Relaxed surfaces of Ti4C3N (Pm-3m)

Miller indices refer to the conventional cell with roughly a = 4.3 Å. A slab's termination, or an adsorbate's site, needn't be the most stable one. Unless it was free, the lattice is the bulk crystal's, which may come from another functional.

A (100) slab (9 C, 3 N and 12 Ti atoms), relaxed in r2SCAN with the first 8 atoms held:
24
Lattice="4.3011 0 0 0 4.3011 0 0 0 25.4529" pbc="T T F"
Ti 0 0 11.651
C 2.151 0 11.651
C 0 2.151 11.651
Ti 2.151 2.151 11.651
C 0 0 13.802
Ti 2.151 0 13.802
Ti 0 2.151 13.802
N 2.151 2.151 13.802
C 2.151 0 7.339
C 0 2.151 7.339
Ti 0 0 7.425
Ti 2.151 2.151 7.458
C 0 0 9.479
Ti 2.151 0 9.526
Ti 0 2.151 9.526
N 2.151 2.151 9.485
Ti 0 0 15.92
Ti 2.151 2.151 15.914
C 2.151 0 15.977
C 0 2.151 15.977
Ti 2.151 0 18.007
Ti 0 2.151 18.007
N 2.151 2.151 18.069
C 0 0 18.168
